Relaxed structures from a DFT study of Co at the Σ9 (111)/(-1-15)[1-10] asymmetric tilt grain boundary in fcc Cu

They can include metastable forms and reference structures, such as a clean host or a free molecule. Learned potentials proposed many of the starting structures, and made any amorphous part.

A periodic cell (CoCu215, net moment 1.9 μB), relaxed in r2SCAN with the first 36 atoms held:
216
Lattice="7.5851 0 0 0 13.1378 0 0 6.1468 25.0538" pbc="T T T"
Cu 1.896 10.55 0.314
Cu 4.425 10.55 0.314
Cu 6.953 10.55 0.314
Cu 0.632 3.901 0.611
Cu 3.16 3.901 0.611
Cu 5.689 3.901 0.611
Cu 0.632 8.397 0.719
Cu 3.16 8.397 0.719
Cu 5.689 8.397 0.719
Cu 0.632 12.744 0.746
Cu 3.16 12.744 0.746
Cu 5.689 12.744 0.746
Cu 1.896 1.789 0.836
Cu 4.425 1.789 0.836
Cu 6.953 1.789 0.836
Cu 1.896 6.117 0.781
Cu 4.425 6.117 0.781
Cu 6.953 6.117 0.781
Cu 0.632 15.671 23.063
Cu 3.16 15.671 23.063
Cu 5.689 15.671 23.063
Cu 1.896 9.427 23.231
Cu 4.425 9.427 23.231
Cu 6.953 9.427 23.231
Cu 0.632 18.055 23.549
Cu 3.16 18.055 23.549
Cu 5.689 18.055 23.549
Cu 0.632 11.553 23.761
Cu 3.16 11.553 23.761
Cu 5.689 11.553 23.761
Cu 0.632 7.413 23.896
Cu 3.16 7.413 23.896
Cu 5.689 7.413 23.896
Cu 1.896 13.727 23.872
Cu 4.425 13.727 23.872
Cu 6.953 13.727 23.872
Cu 0.635 9.899 2.623
Cu 3.164 9.899 2.624
Cu 5.692 9.899 2.624
Cu 1.899 12.031 2.742
Cu 4.427 12.031 2.741
Cu 6.956 12.031 2.741
Cu 0.635 1.084 2.833
Cu 3.164 1.084 2.833
Cu 5.692 1.084 2.834
Cu 1.901 3.296 2.79
Cu 4.43 3.296 2.79
Cu 6.958 3.296 2.79
Cu 0.636 5.445 2.81
Cu 3.164 5.445 2.81
Cu 5.692 5.445 2.81
Cu 1.9 7.665 2.763
Cu 4.428 7.666 2.763
Cu 6.957 7.666 2.763
Cu 1.904 9.15 4.748
Cu 4.433 9.15 4.749
Cu 6.961 9.15 4.748
Cu 0.64 6.939 4.823
Cu 3.169 6.939 4.823
Cu 5.697 6.939 4.823
Cu 0.639 11.318 4.781
Cu 3.168 11.318 4.782
Cu 5.696 11.318 4.781
Cu 1.903 13.508 4.84
Cu 4.432 13.508 4.84
Cu 6.961 13.508 4.84
Cu 0.641 2.567 4.867
Cu 3.169 2.567 4.867
Cu 5.697 2.567 4.867
Cu 1.904 4.741 4.888
Cu 4.432 4.741 4.888
Cu 6.961 4.741 4.888
Cu 0.64 8.416 6.837
Cu 3.169 8.415 6.836
Cu 5.697 8.415 6.837
Cu 1.904 10.592 6.843
Cu 4.433 10.592 6.843
Cu 6.961 10.591 6.843
Cu 1.906 1.842 6.925
Cu 4.434 1.841 6.926
Cu 6.962 1.842 6.925
Cu 1.904 6.218 6.902
Cu 4.432 6.218 6.903
Cu 6.961 6.218 6.902
Cu 0.641 12.792 6.854
Cu 3.169 12.793 6.853
Cu 5.699 12.793 6.853
Cu 0.64 4.006 6.975
Cu 3.168 4.007 6.975
Cu 5.697 4.007 6.975
Cu 1.909 7.714 8.918
Cu 4.438 7.714 8.92
Cu 6.966 7.714 8.918
Cu 0.645 9.86 8.926
Cu 3.174 9.859 8.925
Cu 5.701 9.859 8.926
Cu 1.911 12.081 8.858
Cu 4.439 12.082 8.855
Cu 6.967 12.081 8.858
Cu 0.644 5.495 8.961
Cu 3.172 5.495 8.961
Cu 5.701 5.495 8.961
Cu 0.646 14.266 8.96
Cu 3.174 14.267 8.963
Cu 5.703 14.267 8.962
Cu 1.909 3.257 9.1
Cu 4.438 3.258 9.099
Cu 6.966 3.257 9.101
Cu 0.651 11.383 10.845
Cu 3.183 11.381 10.843
Cu 5.704 11.382 10.844
Cu 0.649 7.052 10.95
Cu 1.911 4.764 11
Cu 4.439 4.767 10.999
Cu 6.967 4.764 11
Cu 3.177 7.052 10.95
Cu 5.707 7.053 10.95
Cu 1.912 13.563 10.959
Cu 4.441 13.562 10.96
Cu 6.969 13.563 10.959
Cu 1.918 9.276 11.131
Cu 4.446 9.275 11.134
Cu 6.975 9.275 11.131
Cu 0.648 15.751 11.424
Cu 3.177 15.752 11.423
Cu 5.704 15.753 11.424
Cu 1.916 11.86 12.833
Cu 4.441 11.861 12.841
Cu 6.964 11.865 12.832
Cu 0.64 5.569 12.903
Cu 3.168 5.57 12.903
Cu 5.696 5.571 12.903
Cu 1.901 7.756 13.028
Cu 4.433 7.754 13.029
Cu 6.963 7.755 13.028
Cu 1.92 14.357 13.221
Cu 4.448 14.359 13.222
Cu 6.976 14.359 13.222
Cu 0.646 9.895 13.62
Cu 3.174 9.881 13.604
Cu 5.705 9.882 13.604
Cu 1.904 3.613 13.711
Cu 4.432 3.613 13.712
Cu 6.96 3.614 13.711
Co 0.652 12.711 14.702
Cu 3.177 12.723 14.708
Cu 5.708 12.72 14.71
Cu 1.902 6.111 14.881
Cu 4.43 6.112 14.881
Cu 6.958 6.112 14.881
Cu 1.915 8.503 15.345
Cu 4.442 8.506 15.345
Cu 6.97 8.504 15.345
Cu 0.645 15.121 15.262
Cu 3.172 15.124 15.263
Cu 5.703 15.122 15.263
Cu 1.91 10.891 15.794
Cu 4.434 10.895 15.788
Cu 6.962 10.893 15.797
Cu 0.636 4.322 15.938
Cu 3.166 4.322 15.938
Cu 5.693 4.321 15.937
Cu 1.912 13.424 16.707
Cu 4.438 13.423 16.706
Cu 6.966 13.426 16.707
Cu 0.641 6.877 16.844
Cu 3.17 6.877 16.844
Cu 5.698 6.877 16.844
Cu 0.644 9.275 17.374
Cu 3.173 9.275 17.375
Cu 5.698 9.275 17.375
Cu 1.904 15.822 17.355
Cu 4.433 15.821 17.354
Cu 6.961 15.823 17.355
Cu 0.639 11.657 17.909
Cu 3.169 11.655 17.913
Cu 5.695 11.655 17.912
Cu 1.901 5.104 18.008
Cu 4.429 5.105 18.009
Cu 6.957 5.105 18.008
Cu 0.641 14.154 18.758
Cu 3.17 14.154 18.758
Cu 5.698 14.155 18.758
Cu 1.905 7.615 18.89
Cu 4.433 7.614 18.891
Cu 6.961 7.616 18.89
Cu 1.901 9.992 19.433
Cu 4.43 9.992 19.434
Cu 6.959 9.992 19.433
Cu 0.637 16.575 19.408
Cu 3.166 16.575 19.408
Cu 5.694 16.575 19.408
Cu 1.901 12.393 19.949
Cu 4.429 12.394 19.949
Cu 6.958 12.393 19.949
Cu 0.634 5.831 20.054
Cu 3.163 5.831 20.055
Cu 5.692 5.831 20.055
Cu 1.903 14.943 20.827
Cu 4.431 14.944 20.829
Cu 6.96 14.943 20.827
Cu 0.637 8.379 21.026
Cu 3.165 8.379 21.026
Cu 5.694 8.38 21.026
Cu 0.631 10.769 21.458
Cu 3.16 10.769 21.459
Cu 5.688 10.769 21.459
Cu 1.897 17.273 21.503
Cu 4.425 17.273 21.503
Cu 6.954 17.273 21.503
Cu 0.637 13.169 21.901
Cu 3.166 13.169 21.901
Cu 5.694 13.169 21.901
Cu 1.897 6.525 22.045
Cu 4.425 6.525 22.045
Cu 6.954 6.525 22.045

A periodic cell (CoCu215, net moment 1.9 μB), relaxed in r2SCAN with the first 36 atoms held:
216
Lattice="7.5851 0 0 0 13.1378 0 0 6.1468 25.0538" pbc="T T T"
Cu 1.896 10.55 0.314
Cu 4.425 10.55 0.314
Cu 6.953 10.55 0.314
Cu 0.632 3.901 0.611
Cu 3.16 3.901 0.611
Cu 5.689 3.901 0.611
Cu 0.632 8.397 0.719
Cu 3.16 8.397 0.719
Cu 5.689 8.397 0.719
Cu 0.632 12.744 0.746
Cu 3.16 12.744 0.746
Cu 5.689 12.744 0.746
Cu 1.896 1.789 0.836
Cu 4.425 1.789 0.836
Cu 6.953 1.789 0.836
Cu 1.896 6.117 0.781
Cu 4.425 6.117 0.781
Cu 6.953 6.117 0.781
Cu 0.632 15.671 23.063
Cu 3.16 15.671 23.063
Cu 5.689 15.671 23.063
Cu 1.896 9.427 23.231
Cu 4.425 9.427 23.231
Cu 6.953 9.427 23.231
Cu 0.632 18.055 23.549
Cu 3.16 18.055 23.549
Cu 5.689 18.055 23.549
Cu 0.632 11.553 23.761
Cu 3.16 11.553 23.761
Cu 5.689 11.553 23.761
Cu 0.632 7.413 23.896
Cu 3.16 7.413 23.896
Cu 5.689 7.413 23.896
Cu 1.896 13.727 23.872
Cu 4.425 13.727 23.872
Cu 6.953 13.727 23.872
Cu 0.636 9.897 2.625
Cu 3.164 9.897 2.625
Cu 5.693 9.897 2.624
Cu 1.899 12.028 2.743
Cu 4.428 12.028 2.743
Cu 6.956 12.028 2.743
Cu 0.636 1.08 2.836
Cu 3.164 1.08 2.836
Cu 5.693 1.08 2.836
Cu 1.902 3.292 2.791
Cu 4.43 3.292 2.792
Cu 6.959 3.292 2.792
Cu 0.636 5.441 2.809
Cu 3.165 5.441 2.808
Cu 5.693 5.441 2.809
Cu 1.9 7.663 2.763
Cu 4.429 7.663 2.763
Cu 6.957 7.663 2.763
Cu 1.906 9.146 4.749
Cu 4.434 9.146 4.748
Cu 6.962 9.146 4.749
Cu 0.642 6.934 4.822
Cu 3.17 6.935 4.821
Cu 5.699 6.934 4.822
Cu 0.64 11.313 4.784
Cu 3.169 11.314 4.784
Cu 5.697 11.314 4.785
Cu 1.905 13.501 4.846
Cu 4.433 13.502 4.846
Cu 6.962 13.502 4.846
Cu 0.642 2.56 4.87
Cu 3.17 2.559 4.87
Cu 5.699 2.559 4.87
Cu 1.905 4.735 4.886
Cu 4.434 4.735 4.886
Cu 6.962 4.735 4.887
Cu 0.642 8.409 6.836
Cu 3.171 8.409 6.836
Cu 5.699 8.409 6.835
Cu 1.906 10.585 6.847
Cu 4.434 10.585 6.847
Cu 6.963 10.585 6.847
Cu 1.908 1.832 6.93
Cu 4.436 1.833 6.931
Cu 6.965 1.832 6.93
Cu 1.907 6.211 6.9
Cu 4.435 6.211 6.899
Cu 6.963 6.211 6.9
Cu 0.643 12.783 6.863
Cu 3.172 12.783 6.863
Cu 5.7 12.783 6.863
Cu 0.642 3.999 6.973
Cu 3.171 3.998 6.972
Cu 5.699 3.998 6.972
Cu 1.911 7.705 8.914
Cu 4.44 7.703 8.917
Cu 6.966 7.705 8.915
Cu 0.647 9.851 8.929
Cu 3.175 9.852 8.929
Cu 5.702 9.852 8.928
Cu 1.913 12.068 8.871
Cu 4.441 12.069 8.872
Cu 6.97 12.068 8.871
Cu 0.65 5.485 8.958
Cu 3.178 5.483 8.957
Cu 5.705 5.483 8.956
Cu 0.648 14.255 8.97
Cu 3.176 14.255 8.97
Cu 5.706 14.256 8.97
Cu 1.912 3.247 9.096
Cu 4.44 3.248 9.099
Cu 6.968 3.248 9.097
Cu 0.649 7.039 10.944
Cu 3.178 7.032 10.943
Cu 5.707 7.029 10.948
Cu 0.654 11.363 10.867
Cu 3.183 11.363 10.868
Cu 5.709 11.363 10.867
Cu 1.922 4.749 10.998
Cu 4.448 4.751 10.999
Cu 6.976 4.756 10.997
Cu 1.916 13.544 10.967
Cu 4.445 13.545 10.968
Cu 6.973 13.543 10.966
Cu 1.92 9.255 11.124
Cu 4.447 9.25 11.121
Cu 6.973 9.255 11.121
Cu 0.652 15.738 11.422
Cu 3.182 15.734 11.414
Cu 5.71 15.736 11.415
Co 0.657 5.55 12.915
Cu 3.177 5.557 12.904
Cu 5.701 5.551 12.909
Cu 1.916 11.86 12.861
Cu 4.444 11.867 12.861
Cu 6.973 11.86 12.861
Cu 1.917 7.734 13.02
Cu 4.445 7.736 13.021
Cu 6.972 7.734 13.019
Cu 6.977 14.35 13.224
Cu 1.922 14.353 13.224
Cu 4.449 14.361 13.224
Cu 0.652 9.861 13.57
Cu 3.182 9.864 13.571
Cu 5.707 9.865 13.57
Cu 1.905 3.6 13.717
Cu 4.427 3.607 13.718
Cu 6.955 3.597 13.701
Cu 0.652 12.734 14.72
Cu 3.18 12.734 14.72
Cu 5.707 12.735 14.72
Cu 1.905 6.115 14.888
Cu 4.427 6.113 14.884
Cu 6.953 6.122 14.883
Cu 1.916 8.509 15.331
Cu 4.444 8.509 15.333
Cu 6.973 8.512 15.331
Cu 0.647 15.127 15.267
Cu 3.176 15.125 15.27
Cu 5.703 15.128 15.268
Cu 1.911 10.895 15.772
Cu 4.439 10.896 15.774
Cu 6.967 10.897 15.772
Cu 0.633 4.327 15.928
Cu 3.165 4.324 15.94
Cu 5.696 4.326 15.935
Cu 1.911 13.428 16.713
Cu 4.439 13.428 16.715
Cu 6.967 13.43 16.713
Cu 0.64 6.886 16.842
Cu 3.17 6.885 16.846
Cu 5.695 6.886 16.844
Cu 0.645 9.283 17.363
Cu 3.173 9.281 17.363
Cu 5.702 9.282 17.363
Cu 1.902 15.827 17.356
Cu 4.434 15.827 17.357
Cu 6.962 15.827 17.358
Cu 0.64 11.657 17.904
Cu 3.169 11.655 17.904
Cu 5.698 11.656 17.904
Cu 1.899 5.11 18.004
Cu 4.429 5.11 18.006
Cu 6.957 5.111 18.006
Cu 0.642 14.158 18.76
Cu 3.17 14.159 18.759
Cu 5.698 14.158 18.761
Cu 1.904 7.621 18.887
Cu 4.433 7.622 18.89
Cu 6.961 7.621 18.887
Cu 1.902 9.995 19.429
Cu 4.431 9.995 19.427
Cu 6.96 9.994 19.429
Cu 0.637 16.581 19.409
Cu 3.165 16.581 19.409
Cu 5.693 16.581 19.409
Cu 1.902 12.394 19.945
Cu 4.43 12.394 19.945
Cu 6.958 12.394 19.945
Cu 0.634 5.836 20.053
Cu 3.163 5.836 20.052
Cu 5.691 5.836 20.053
Cu 1.903 14.947 20.828
Cu 4.431 14.947 20.829
Cu 6.96 14.947 20.828
Cu 0.637 8.381 21.023
Cu 3.165 8.383 21.024
Cu 5.694 8.382 21.023
Cu 0.632 10.77 21.457
Cu 3.161 10.77 21.457
Cu 5.688 10.77 21.456
Cu 1.897 17.276 21.503
Cu 4.425 17.276 21.503
Cu 6.954 17.276 21.503
Cu 0.638 13.169 21.899
Cu 3.166 13.169 21.899
Cu 5.694 13.169 21.899
Cu 1.897 6.527 22.044
Cu 4.425 6.527 22.044
Cu 6.953 6.527 22.044

A periodic cell (CoCu215, net moment 1.9 μB), relaxed in r2SCAN with the first 36 atoms held:
216
Lattice="7.5851 0 0 0 13.1378 0 0 6.1468 25.0538" pbc="T T T"
Cu 1.896 10.55 0.314
Cu 4.425 10.55 0.314
Cu 6.953 10.55 0.314
Cu 0.632 3.901 0.611
Cu 3.16 3.901 0.611
Cu 5.689 3.901 0.611
Cu 0.632 8.397 0.719
Cu 3.16 8.397 0.719
Cu 5.689 8.397 0.719
Cu 0.632 12.744 0.746
Cu 3.16 12.744 0.746
Cu 5.689 12.744 0.746
Cu 1.896 1.789 0.836
Cu 4.425 1.789 0.836
Cu 6.953 1.789 0.836
Cu 1.896 6.117 0.781
Cu 4.425 6.117 0.781
Cu 6.953 6.117 0.781
Cu 0.632 15.671 23.063
Cu 3.16 15.671 23.063
Cu 5.689 15.671 23.063
Cu 1.896 9.427 23.231
Cu 4.425 9.427 23.231
Cu 6.953 9.427 23.231
Cu 0.632 18.055 23.549
Cu 3.16 18.055 23.549
Cu 5.689 18.055 23.549
Cu 0.632 11.553 23.761
Cu 3.16 11.553 23.761
Cu 5.689 11.553 23.761
Cu 0.632 7.413 23.896
Cu 3.16 7.413 23.896
Cu 5.689 7.413 23.896
Cu 1.896 13.727 23.872
Cu 4.425 13.727 23.872
Cu 6.953 13.727 23.872
Cu 0.636 9.895 2.624
Cu 3.164 9.895 2.625
Cu 5.693 9.895 2.625
Cu 1.9 12.026 2.744
Cu 4.428 12.026 2.743
Cu 6.956 12.026 2.743
Cu 0.636 1.077 2.837
Cu 3.163 1.077 2.837
Cu 5.693 1.077 2.837
Cu 1.902 3.289 2.792
Cu 4.43 3.289 2.791
Cu 6.958 3.289 2.792
Cu 0.636 5.437 2.807
Cu 3.164 5.439 2.808
Cu 5.693 5.439 2.808
Cu 1.9 7.661 2.762
Cu 4.429 7.662 2.762
Cu 6.957 7.661 2.762
Cu 1.905 9.143 4.747
Cu 4.433 9.143 4.749
Cu 6.962 9.143 4.747
Cu 0.641 6.929 4.817
Cu 3.17 6.931 4.82
Cu 5.698 6.931 4.82
Cu 0.64 11.31 4.785
Cu 3.17 11.31 4.785
Cu 5.696 11.31 4.785
Cu 1.904 13.497 4.849
Cu 4.433 13.497 4.847
Cu 6.962 13.497 4.85
Cu 0.642 2.555 4.87
Cu 3.17 2.555 4.871
Cu 5.699 2.555 4.871
Cu 1.905 4.731 4.885
Cu 4.433 4.731 4.885
Cu 6.962 4.731 4.885
Cu 0.642 8.403 6.828
Cu 3.171 8.406 6.834
Cu 5.699 8.406 6.834
Cu 1.907 10.58 6.844
Cu 6.961 10.58 6.844
Cu 1.906 1.826 6.932
Cu 4.436 1.825 6.932
Cu 6.965 1.826 6.933
Cu 1.905 6.206 6.897
Cu 4.434 6.206 6.896
Cu 6.962 6.205 6.896
Cu 4.434 10.582 6.851
Cu 0.643 12.775 6.872
Cu 3.172 12.777 6.867
Cu 5.7 12.777 6.867
Cu 0.642 3.993 6.971
Cu 3.17 3.993 6.971
Cu 5.699 3.993 6.97
Cu 1.911 7.7 8.909
Cu 4.439 7.7 8.911
Cu 6.968 7.699 8.908
Cu 0.646 9.846 8.918
Cu 3.175 9.848 8.932
Cu 5.702 9.849 8.932
Cu 1.916 12.052 8.883
Cu 4.442 12.064 8.879
Cu 6.968 12.052 8.883
Cu 0.645 5.478 8.954
Cu 3.174 5.478 8.953
Cu 5.702 5.477 8.953
Cu 0.648 14.241 8.977
Cu 3.176 14.248 8.972
Cu 5.705 14.248 8.972
Cu 1.91 3.239 9.095
Cu 4.439 3.241 9.095
Cu 6.968 3.239 9.094
Cu 0.651 7.031 10.936
Cu 3.178 7.029 10.937
Cu 5.71 7.028 10.936
Co 0.655 11.383 10.903
Cu 3.194 11.358 10.884
Cu 5.696 11.358 10.886
Cu 1.911 4.745 10.992
Cu 4.44 4.749 10.992
Cu 6.969 4.745 10.992
Cu 1.921 13.539 10.976
Cu 4.443 13.548 10.976
Cu 6.966 13.538 10.975
Cu 4.448 9.24 11.114
Cu 1.917 9.257 11.113
Cu 6.98 9.256 11.11
Cu 0.649 15.73 11.415
Cu 3.177 15.738 11.419
Cu 5.706 15.737 11.419
Cu 0.641 5.554 12.893
Cu 3.169 5.553 12.894
Cu 5.698 5.553 12.894
Cu 1.922 11.867 12.884
Cu 4.441 11.872 12.886
Cu 6.961 11.866 12.883
Cu 1.905 7.733 13.01
Cu 4.433 7.728 13.012
Cu 6.963 7.733 13.009
Cu 1.918 14.365 13.229
Cu 4.446 14.369 13.231
Cu 6.975 14.364 13.228
Cu 0.647 9.858 13.554
Cu 3.177 9.854 13.554
Cu 5.702 9.853 13.553
Cu 1.905 3.613 13.719
Cu 4.434 3.616 13.724
Cu 6.963 3.612 13.719
Cu 0.649 12.749 14.73
Cu 3.178 12.753 14.738
Cu 5.704 12.753 14.738
Cu 1.902 6.111 14.87
Cu 4.43 6.108 14.871
Cu 6.959 6.111 14.87
Cu 1.915 8.508 15.322
Cu 4.443 8.507 15.321
Cu 6.971 8.508 15.322
Cu 0.647 15.14 15.275
Cu 3.175 15.141 15.275
Cu 5.705 15.141 15.275
Cu 1.909 10.897 15.759
Cu 4.436 10.896 15.757
Cu 6.964 10.897 15.759
Cu 0.637 4.334 15.948
Cu 3.165 4.334 15.948
Cu 5.695 4.334 15.948
Cu 1.908 13.439 16.723
Cu 4.438 13.441 16.727
Cu 6.967 13.439 16.723
Cu 0.641 6.884 16.83
Cu 3.17 6.883 16.831
Cu 5.698 6.883 16.831
Cu 0.644 9.283 17.352
Cu 3.173 9.283 17.353
Cu 5.699 9.283 17.353
Cu 1.904 15.834 17.366
Cu 4.433 15.834 17.365
Cu 6.962 15.834 17.367
Cu 0.639 11.656 17.896
Cu 3.168 11.656 17.896
Cu 5.695 11.656 17.896
Cu 1.901 5.118 18.013
Cu 4.429 5.118 18.014
Cu 6.958 5.118 18.013
Cu 0.641 14.163 18.769
Cu 3.169 14.163 18.768
Cu 5.699 14.163 18.768
Cu 1.905 7.622 18.876
Cu 4.433 7.622 18.877
Cu 6.961 7.622 18.876
Cu 1.902 9.995 19.421
Cu 4.43 9.995 19.422
Cu 6.958 9.994 19.421
Cu 0.637 16.586 19.415
Cu 3.166 16.586 19.415
Cu 5.694 16.586 19.415
Cu 1.901 12.392 19.941
Cu 4.429 12.393 19.942
Cu 6.957 12.392 19.941
Cu 0.635 5.844 20.057
Cu 3.163 5.843 20.056
Cu 5.692 5.843 20.056
Cu 1.903 14.949 20.834
Cu 4.431 14.949 20.833
Cu 6.96 14.949 20.834
Cu 0.637 8.381 21.015
Cu 3.165 8.382 21.016
Cu 5.694 8.382 21.016
Cu 0.631 10.768 21.454
Cu 3.159 10.769 21.454
Cu 5.687 10.769 21.454
Cu 1.897 17.28 21.505
Cu 4.425 17.28 21.506
Cu 6.954 17.28 21.506
Cu 0.637 13.167 21.897
Cu 3.166 13.168 21.898
Cu 5.694 13.168 21.897
Cu 1.897 6.531 22.046
Cu 4.425 6.531 22.047
Cu 6.954 6.531 22.046

A periodic cell (CoCu215, net moment 1.9 μB), relaxed in r2SCAN with the first 36 atoms held:
216
Lattice="7.5851 0 0 0 13.1378 0 0 6.1468 25.0538" pbc="T T T"
Cu 1.896 10.55 0.314
Cu 4.425 10.55 0.314
Cu 6.953 10.55 0.314
Cu 0.632 3.901 0.611
Cu 3.16 3.901 0.611
Cu 5.689 3.901 0.611
Cu 0.632 8.397 0.719
Cu 3.16 8.397 0.719
Cu 5.689 8.397 0.719
Cu 0.632 12.744 0.746
Cu 3.16 12.744 0.746
Cu 5.689 12.744 0.746
Cu 1.896 1.789 0.836
Cu 4.425 1.789 0.836
Cu 6.953 1.789 0.836
Cu 1.896 6.117 0.781
Cu 4.425 6.117 0.781
Cu 6.953 6.117 0.781
Cu 0.632 15.671 23.063
Cu 3.16 15.671 23.063
Cu 5.689 15.671 23.063
Cu 1.896 9.427 23.231
Cu 4.425 9.427 23.231
Cu 6.953 9.427 23.231
Cu 0.632 18.055 23.549
Cu 3.16 18.055 23.549
Cu 5.689 18.055 23.549
Cu 0.632 11.553 23.761
Cu 3.16 11.553 23.761
Cu 5.689 11.553 23.761
Cu 0.632 7.413 23.896
Cu 3.16 7.413 23.896
Cu 5.689 7.413 23.896
Cu 1.896 13.727 23.872
Cu 4.425 13.727 23.872
Cu 6.953 13.727 23.872
Cu 0.636 9.897 2.625
Cu 3.164 9.896 2.625
Cu 5.693 9.897 2.625
Cu 1.899 12.028 2.744
Cu 4.428 12.028 2.743
Cu 6.956 12.028 2.743
Cu 0.636 1.079 2.835
Cu 3.164 1.08 2.836
Cu 5.692 1.08 2.836
Cu 1.902 3.291 2.791
Cu 4.43 3.291 2.792
Cu 6.958 3.291 2.791
Cu 0.636 5.441 2.808
Cu 3.165 5.441 2.808
Cu 5.692 5.441 2.808
Cu 1.9 7.663 2.763
Cu 4.429 7.664 2.762
Cu 6.957 7.663 2.763
Cu 1.905 9.146 4.749
Cu 4.434 9.146 4.749
Cu 6.962 9.146 4.75
Cu 0.641 6.934 4.821
Cu 3.17 6.934 4.82
Cu 5.697 6.934 4.821
Cu 0.64 11.313 4.785
Cu 3.168 11.313 4.785
Cu 5.697 11.313 4.785
Cu 1.905 13.501 4.846
Cu 4.433 13.501 4.847
Cu 6.961 13.501 4.846
Cu 0.642 2.558 4.869
Cu 3.17 2.559 4.871
Cu 5.698 2.559 4.871
Cu 1.906 4.734 4.884
Cu 4.433 4.734 4.887
Cu 6.961 4.734 4.884
Cu 0.642 8.407 6.837
Cu 3.171 8.41 6.835
Cu 5.698 8.41 6.835
Cu 1.905 10.585 6.848
Cu 4.434 10.585 6.847
Cu 6.963 10.585 6.848
Cu 1.907 1.831 6.93
Cu 4.435 1.832 6.931
Cu 6.963 1.83 6.93
Cu 1.907 6.21 6.898
Cu 4.434 6.211 6.899
Cu 6.96 6.209 6.898
Cu 0.643 12.783 6.865
Cu 3.171 12.782 6.865
Cu 5.699 12.782 6.865
Cu 0.642 3.997 6.968
Cu 3.169 3.999 6.974
Cu 5.699 3.999 6.974
Cu 1.911 7.705 8.915
Cu 4.439 7.706 8.915
Cu 6.967 7.704 8.915
Cu 0.646 9.854 8.929
Cu 3.174 9.853 8.929
Cu 5.703 9.853 8.929
Cu 1.912 12.067 8.874
Cu 4.44 12.067 8.874
Cu 6.968 12.067 8.874
Co 0.645 5.483 8.963
Cu 3.176 5.483 8.959
Cu 5.7 5.483 8.96
Cu 0.647 14.252 8.971
Cu 3.175 14.254 8.971
Cu 5.704 14.253 8.971
Cu 1.909 3.247 9.097
Cu 4.438 3.244 9.098
Cu 6.968 3.246 9.097
Cu 0.65 7.036 10.947
Cu 3.178 7.032 10.943
Cu 5.708 7.032 10.943
Cu 0.652 11.363 10.871
Cu 3.181 11.362 10.871
Cu 5.708 11.362 10.871
Cu 1.913 4.748 11.003
Cu 4.44 4.748 11.002
Cu 6.967 4.747 11.003
Cu 1.915 13.544 10.97
Cu 4.442 13.544 10.97
Cu 6.97 13.544 10.969
Cu 1.92 9.254 11.123
Cu 4.447 9.251 11.119
Cu 6.975 9.254 11.124
Cu 0.648 15.736 11.412
Cu 3.178 15.734 11.419
Cu 5.704 15.734 11.419
Cu 0.641 5.56 12.902
Cu 3.17 5.56 12.903
Cu 5.697 5.56 12.903
Cu 1.913 11.866 12.865
Cu 4.442 11.866 12.864
Cu 6.97 11.867 12.864
Cu 1.905 7.738 13.021
Cu 4.433 7.738 13.018
Cu 6.961 7.738 13.021
Cu 1.917 14.363 13.225
Cu 4.446 14.361 13.226
Cu 6.975 14.363 13.225
Cu 0.647 9.864 13.568
Cu 3.176 9.865 13.57
Cu 5.704 9.865 13.569
Cu 1.906 3.612 13.715
Cu 4.434 3.611 13.713
Cu 6.962 3.612 13.715
Cu 0.649 12.741 14.722
Cu 3.177 12.741 14.722
Cu 5.706 12.741 14.722
Cu 1.902 6.112 14.879
Cu 4.431 6.114 14.88
Cu 6.959 6.112 14.879
Cu 1.915 8.509 15.331
Cu 4.443 8.51 15.33
Cu 6.971 8.509 15.331
Cu 0.647 15.134 15.269
Cu 3.175 15.134 15.269
Cu 5.703 15.134 15.269
Cu 1.908 10.898 15.769
Cu 4.436 10.898 15.769
Cu 6.965 10.898 15.769
Cu 0.637 4.329 15.943
Cu 3.166 4.329 15.943
Cu 5.694 4.329 15.943
Cu 1.909 13.433 16.715
Cu 4.438 13.432 16.715
Cu 6.966 13.433 16.715
Cu 0.641 6.884 16.837
Cu 3.17 6.884 16.838
Cu 5.699 6.884 16.837
Cu 0.644 9.282 17.361
Cu 3.172 9.282 17.361
Cu 5.7 9.282 17.361
Cu 1.905 15.829 17.36
Cu 4.433 15.829 17.361
Cu 6.961 15.829 17.36
Cu 0.639 11.657 17.901
Cu 3.168 11.657 17.901
Cu 5.696 11.657 17.901
Cu 1.901 5.113 18.009
Cu 4.429 5.114 18.011
Cu 6.958 5.114 18.01
Cu 0.641 14.16 18.762
Cu 3.169 14.159 18.762
Cu 5.698 14.16 18.762
Cu 1.905 7.621 18.883
Cu 4.433 7.621 18.883
Cu 6.962 7.621 18.883
Cu 1.901 9.995 19.426
Cu 4.43 9.995 19.426
Cu 6.958 9.995 19.426
Cu 0.637 16.582 19.411
Cu 3.165 16.582 19.411
Cu 5.694 16.582 19.411
Cu 1.901 12.393 19.944
Cu 4.429 12.393 19.944
Cu 6.957 12.393 19.944
Cu 0.635 5.839 20.055
Cu 3.163 5.839 20.055
Cu 5.692 5.839 20.055
Cu 1.903 14.947 20.83
Cu 4.431 14.947 20.829
Cu 6.96 14.947 20.83
Cu 0.637 8.382 21.021
Cu 3.165 8.382 21.02
Cu 5.694 8.382 21.02
Cu 0.631 10.769 21.456
Cu 3.159 10.769 21.456
Cu 5.687 10.77 21.456
Cu 1.897 17.277 21.504
Cu 4.425 17.277 21.504
Cu 6.954 17.277 21.504
Cu 0.637 13.168 21.898
Cu 3.166 13.169 21.899
Cu 5.694 13.169 21.899
Cu 1.897 6.529 22.045
Cu 4.425 6.529 22.045
Cu 6.954 6.529 22.045
